Relaxed structures: Pnma NiSi(011) on P4/mcc NbTe4(100)

4 cells of NiSi(011) on 3 of NbTe4(100), with [01-1] along [010]; the film is strained by +1.2% and +1.0% in the plane and −0.8% along its normal. The learned potential PET-MAD placed the film on the substrate, for up to three pairs of terminations. DFT then relaxed up to 6 Å on each side of the interface, with the rest of the substrate held and the rest of the film rigid, and the same atoms of each slab alone.

The interface (12 Nb, 80 Ni, 80 Si and 48 Te atoms), relaxed in r2SCAN+rVV10:
220
Lattice="6.5496 0 0 0 20.6835 0 0 0 40.32" pbc="T T F"
Te 0.634 3.455 7.426
Te 5.909 6.892 7.426
Te 0.634 10.349 7.426
Te 5.909 13.787 7.426
Te 0.634 17.244 7.426
Te 5.909 20.681 7.426
Te 2.062 -0.001 8.509
Te 4.484 3.453 8.507
Te 2.062 6.894 8.509
Te 4.484 10.348 8.507
Te 2.062 13.788 8.509
Te 4.484 17.242 8.507
Nb 6.549 1.731 9.636
Nb 6.548 5.178 9.639
Nb 6.549 8.625 9.636
Nb 6.548 12.073 9.639
Nb 6.549 15.52 9.636
Nb 6.548 18.967 9.639
Te 4.402 0.003 10.505
Te 2.148 3.452 10.501
Te 4.402 6.898 10.505
Te 2.148 10.346 10.501
Te 4.402 13.792 10.505
Te 2.148 17.241 10.501
Te 1.03 0.003 11.745
Te 5.516 3.447 11.745
Te 1.03 6.897 11.745
Te 5.516 10.341 11.745
Te 1.03 13.792 11.745
Te 5.516 17.236 11.745
Te 5.598 6.992 13.819
Te 5.582 0.006 13.862
Te 0.943 10.331 13.858
Te 0.906 17.255 13.87
Te 0.849 3.442 13.987
Te 5.67 13.757 13.989
Te 4.324 17.263 14.977
Te 2.167 6.986 15.068
Te 2.115 20.65 15.115
Te 4.462 3.495 15.205
Te 4.357 10.3 15.169
Te 1.933 13.778 15.345
Nb 6.517 5.443 15.948
Nb 0.015 8.661 16.032
Nb 6.533 11.796 16.021
Nb 6.426 15.73 16.034
Nb 6.486 18.963 16.006
Nb 6.513 1.528 16.09
Te 1.955 3.489 16.98
Te 4.4 6.975 17.002
Te 4.539 13.729 17.01
Te 2.014 17.222 17.021
Te 4.367 20.659 17.003
Te 2.158 10.397 17.171
Te 5.298 17.374 18.05
Te 0.816 6.891 18.164
Te 5.555 3.293 18.288
Te 0.906 20.624 18.33
Te 5.758 10.262 18.424
Te 0.832 14.153 18.828
Si 2.642 11.305 20.196
Si 5.96 12.278 20.185
Si 2.62 0.997 20.27
Si 5.925 1.812 20.326
Si 2.56 6.143 20.331
Si 5.947 6.873 20.348
Si 2.628 16.474 20.283
Si 5.956 17.208 20.436
Ni 0.633 10.43 20.886
Ni 0.616 0.062 20.974
Ni 3.939 7.79 21.042
Ni 3.974 12.978 21.014
Ni 0.688 15.482 21.029
Ni 3.92 2.636 21.085
Ni 3.914 18.132 21.127
Ni 0.647 5.194 21.177
Ni 4.56 10.497 21.221
Ni 4.535 0.145 21.272
Ni 1.294 2.565 21.348
Ni 4.548 5.292 21.271
Ni 1.341 12.914 21.277
Ni 4.552 15.63 21.351
Ni 1.301 18.041 21.371
Ni 1.29 7.734 21.45
Si 5.876 8.787 21.932
Si 2.618 9.472 21.892
Si 2.588 19.805 21.92
Si 5.862 3.58 22.027
Si 2.619 4.276 21.979
Si 2.647 14.601 21.994
Si 5.875 19.115 21.952
Si 5.877 13.916 22.054
Si 1.095 0.981 23.009
Si 4.378 1.669 23.049
Si 4.385 6.854 23.033
Si 1.089 11.32 22.955
Si 4.373 12.001 23.006
Si 1.115 16.465 23.044
Si 1.137 6.157 23.108
Si 4.387 17.184 23.077
Ni 2.436 2.656 23.77
Ni 5.71 5.175 23.776
Ni 2.455 7.865 23.787
Ni 5.701 10.347 23.752
Ni 2.424 12.986 23.754
Ni 5.697 15.496 23.802
Ni 2.439 18.177 23.764
Ni 5.7 20.674 23.772
Ni 3.007 0.055 24.049
Ni 6.306 7.789 24.042
Ni 3 10.409 24.041
Ni 6.291 2.583 24.098
Ni 3.037 5.233 24.095
Ni 6.284 12.913 24.098
Ni 3.024 15.557 24.093
Ni 6.306 18.106 24.052
Si 4.351 8.745 24.84
Si 1.061 9.463 24.836
Si 4.332 13.871 24.849
Si 4.345 19.067 24.846
Si 1.067 19.785 24.845
Si 4.345 3.551 24.85
Si 1.076 4.259 24.859
Si 1.065 14.591 24.854
Si 6.027 0.964 25.816
Si 2.754 1.691 25.816
Si 6.027 6.135 25.816
Si 2.754 6.862 25.816
Si 6.027 11.306 25.816
Si 2.754 12.033 25.816
Si 6.027 16.477 25.816
Si 2.754 17.204 25.816
Ni 4.062 -0.002 26.575
Ni 0.793 2.652 26.572
Ni 4.062 5.169 26.575
Ni 0.793 7.823 26.572
Ni 4.062 10.34 26.575
Ni 0.793 12.994 26.572
Ni 4.062 15.511 26.575
Ni 0.793 18.165 26.572
Ni 1.37 0.074 26.925
Ni 4.641 2.588 26.928
Ni 1.37 5.245 26.925
Ni 4.641 7.759 26.928
Ni 1.37 10.416 26.925
Ni 4.641 12.93 26.928
Ni 1.37 15.587 26.925
Ni 4.641 18.101 26.928
Si 2.678 3.552 27.685
Si 5.957 4.277 27.683
Si 2.678 8.723 27.685
Si 5.957 9.448 27.683
Si 2.678 13.894 27.685
Si 5.957 14.619 27.683
Si 2.678 19.065 27.685
Si 5.957 19.79 27.683
Si 4.376 0.976 28.633
Si 1.099 1.682 28.632
Si 4.376 6.147 28.633
Si 1.099 6.853 28.632
Si 4.376 11.318 28.633
Si 1.099 12.024 28.632
Si 4.376 16.489 28.633
Si 1.099 17.195 28.632
Ni 2.431 0.019 29.404
Ni 5.706 2.642 29.406
Ni 2.431 5.19 29.404
Ni 5.706 7.812 29.406
Ni 2.431 10.361 29.404
Ni 5.706 12.983 29.406
Ni 2.431 15.531 29.404
Ni 5.706 18.154 29.406
Ni 6.283 0.086 29.727
Ni 3.007 2.571 29.727
Ni 6.283 5.257 29.727
Ni 3.007 7.742 29.727
Ni 6.283 10.428 29.727
Ni 3.007 12.913 29.727
Ni 6.283 15.598 29.727
Ni 3.007 18.084 29.727
Si 1.06 3.57 30.42
Si 4.332 4.259 30.417
Si 1.06 8.741 30.42
Si 4.332 9.43 30.417
Si 1.06 13.912 30.42
Si 4.332 14.601 30.417
Si 1.06 19.083 30.42
Si 4.332 19.772 30.417
Si 2.91 0.99 31.514
Si 6.184 1.67 31.515
Si 2.91 6.161 31.514
Si 6.184 6.84 31.515
Si 2.91 11.331 31.514
Si 6.184 12.011 31.515
Si 2.91 16.502 31.514
Si 6.184 17.182 31.515
Ni 4.238 2.696 32.143
Ni 0.963 5.136 32.145
Ni 4.238 7.867 32.143
Ni 0.963 10.306 32.145
Ni 4.238 13.038 32.143
Ni 0.963 15.477 32.145
Ni 4.238 18.209 32.143
Ni 0.963 20.648 32.145
Ni 4.877 0.029 32.382
Ni 1.601 2.629 32.385
Ni 4.877 5.199 32.382
Ni 1.601 7.8 32.385
Ni 4.877 10.37 32.382
Ni 1.601 12.971 32.385
Ni 4.877 15.541 32.382
Ni 1.601 18.142 32.385
Si 6.186 3.519 33.089
Si 2.912 4.31 33.087
Si 6.186 8.689 33.089
Si 2.912 9.481 33.087
Si 6.186 13.86 33.089
Si 2.912 14.652 33.087
Si 6.186 19.031 33.089
Si 2.912 19.823 33.087

The strained slab of Pnma NiSi(011) alone (80 Ni and 80 Si atoms), relaxed in r2SCAN+rVV10:
160
Lattice="6.5496 0 0 0 20.6835 0 0 0 25.92" pbc="T T F"
Si 2.471 0.951 6.543
Si 5.745 1.732 6.543
Si 2.471 6.122 6.543
Si 5.745 6.903 6.543
Si 2.471 11.293 6.543
Si 5.745 12.074 6.543
Si 2.471 16.464 6.543
Si 5.745 17.245 6.543
Ni 0.514 0.062 7.312
Ni 3.789 2.622 7.313
Ni 0.514 5.233 7.312
Ni 3.789 7.793 7.313
Ni 0.514 10.404 7.312
Ni 3.789 12.964 7.313
Ni 0.514 15.575 7.312
Ni 3.789 18.135 7.313
Ni 4.43 0.119 7.556
Ni 1.155 2.564 7.554
Ni 4.43 5.29 7.556
Ni 1.155 7.735 7.554
Ni 4.43 10.461 7.556
Ni 1.155 12.906 7.554
Ni 4.43 15.632 7.556
Ni 1.155 18.077 7.554
Si 5.758 3.58 8.183
Si 2.482 4.274 8.183
Si 5.758 8.751 8.183
Si 2.482 9.445 8.183
Si 5.758 13.922 8.183
Si 2.482 14.616 8.183
Si 5.758 19.093 8.183
Si 2.482 19.787 8.183
Si 1.06 1 9.266
Si 4.335 1.684 9.267
Si 1.06 6.171 9.266
Si 4.335 6.855 9.267
Si 1.06 11.342 9.266
Si 4.335 12.026 9.267
Si 1.06 16.513 9.266
Si 4.335 17.197 9.267
Ni 5.658 0.004 9.979
Ni 2.383 2.68 9.979
Ni 5.658 5.175 9.979
Ni 2.383 7.851 9.979
Ni 5.658 10.346 9.979
Ni 2.383 13.022 9.979
Ni 5.658 15.517 9.979
Ni 2.383 18.193 9.979
Ni 2.97 0.072 10.295
Ni 6.244 2.612 10.296
Ni 2.97 5.243 10.295
Ni 6.244 7.783 10.296
Ni 2.97 10.414 10.295
Ni 6.244 12.953 10.296
Ni 2.97 15.585 10.295
Ni 6.244 18.124 10.296
Si 4.295 3.571 11.064
Si 1.02 4.285 11.063
Si 4.295 8.742 11.064
Si 1.02 9.456 11.063
Si 4.295 13.913 11.064
Si 1.02 14.626 11.063
Si 4.295 19.084 11.064
Si 1.02 19.797 11.063
Si 5.992 0.979 12.028
Si 2.719 1.706 12.028
Si 5.992 6.149 12.028
Si 2.719 6.876 12.028
Si 5.992 11.32 12.028
Si 2.719 12.047 12.028
Si 5.992 16.491 12.028
Si 2.719 17.218 12.028
Ni 4.027 0.013 12.787
Ni 0.758 2.667 12.784
Ni 4.027 5.184 12.787
Ni 0.758 7.837 12.784
Ni 4.027 10.354 12.787
Ni 0.758 13.008 12.784
Ni 4.027 15.525 12.787
Ni 0.758 18.179 12.784
Ni 1.336 0.089 13.137
Ni 4.606 2.603 13.14
Ni 1.336 5.26 13.137
Ni 4.606 7.774 13.14
Ni 1.336 10.431 13.137
Ni 4.606 12.944 13.14
Ni 1.336 15.601 13.137
Ni 4.606 18.115 13.14
Si 2.643 3.567 13.897
Si 5.922 4.292 13.895
Si 2.643 8.738 13.897
Si 5.922 9.463 13.895
Si 2.643 13.909 13.897
Si 5.922 14.634 13.895
Si 2.643 19.079 13.897
Si 5.922 19.805 13.895
Si 4.342 0.991 14.845
Si 1.065 1.697 14.845
Si 4.342 6.162 14.845
Si 1.065 6.868 14.845
Si 4.342 11.333 14.845
Si 1.065 12.039 14.845
Si 4.342 16.504 14.845
Si 1.065 17.21 14.845
Ni 2.396 0.033 15.616
Ni 5.672 2.656 15.618
Ni 2.396 5.204 15.616
Ni 5.672 7.827 15.618
Ni 2.396 10.375 15.616
Ni 5.672 12.998 15.618
Ni 2.396 15.546 15.616
Ni 5.672 18.169 15.618
Ni 6.248 0.1 15.94
Ni 2.972 2.586 15.94
Ni 6.248 5.271 15.94
Ni 2.972 7.757 15.94
Ni 6.248 10.442 15.94
Ni 2.972 12.928 15.94
Ni 6.248 15.613 15.94
Ni 2.972 18.098 15.94
Si 1.025 3.585 16.632
Si 4.298 4.274 16.629
Si 1.025 8.756 16.632
Si 4.298 9.445 16.629
Si 1.025 13.927 16.632
Si 4.298 14.616 16.629
Si 1.025 19.098 16.632
Si 4.298 19.787 16.629
Si 2.875 1.004 17.726
Si 6.15 1.684 17.727
Si 2.875 6.175 17.726
Si 6.15 6.855 17.727
Si 2.875 11.346 17.726
Si 6.15 12.026 17.727
Si 2.875 16.517 17.726
Si 6.15 17.197 17.727
Ni 4.203 2.71 18.355
Ni 0.928 5.15 18.358
Ni 4.203 7.881 18.355
Ni 0.928 10.321 18.358
Ni 4.203 13.052 18.355
Ni 0.928 15.492 18.358
Ni 4.203 18.223 18.355
Ni 0.928 20.663 18.358
Ni 4.842 0.043 18.595
Ni 1.566 2.643 18.598
Ni 4.842 5.214 18.595
Ni 1.566 7.814 18.598
Ni 4.842 10.385 18.595
Ni 1.566 12.985 18.598
Ni 4.842 15.556 18.595
Ni 1.566 18.156 18.598
Si 6.152 3.533 19.301
Si 2.877 4.325 19.299
Si 6.152 8.704 19.301
Si 2.877 9.496 19.299
Si 6.152 13.875 19.301
Si 2.877 14.666 19.299
Si 6.152 19.046 19.301
Si 2.877 19.837 19.299
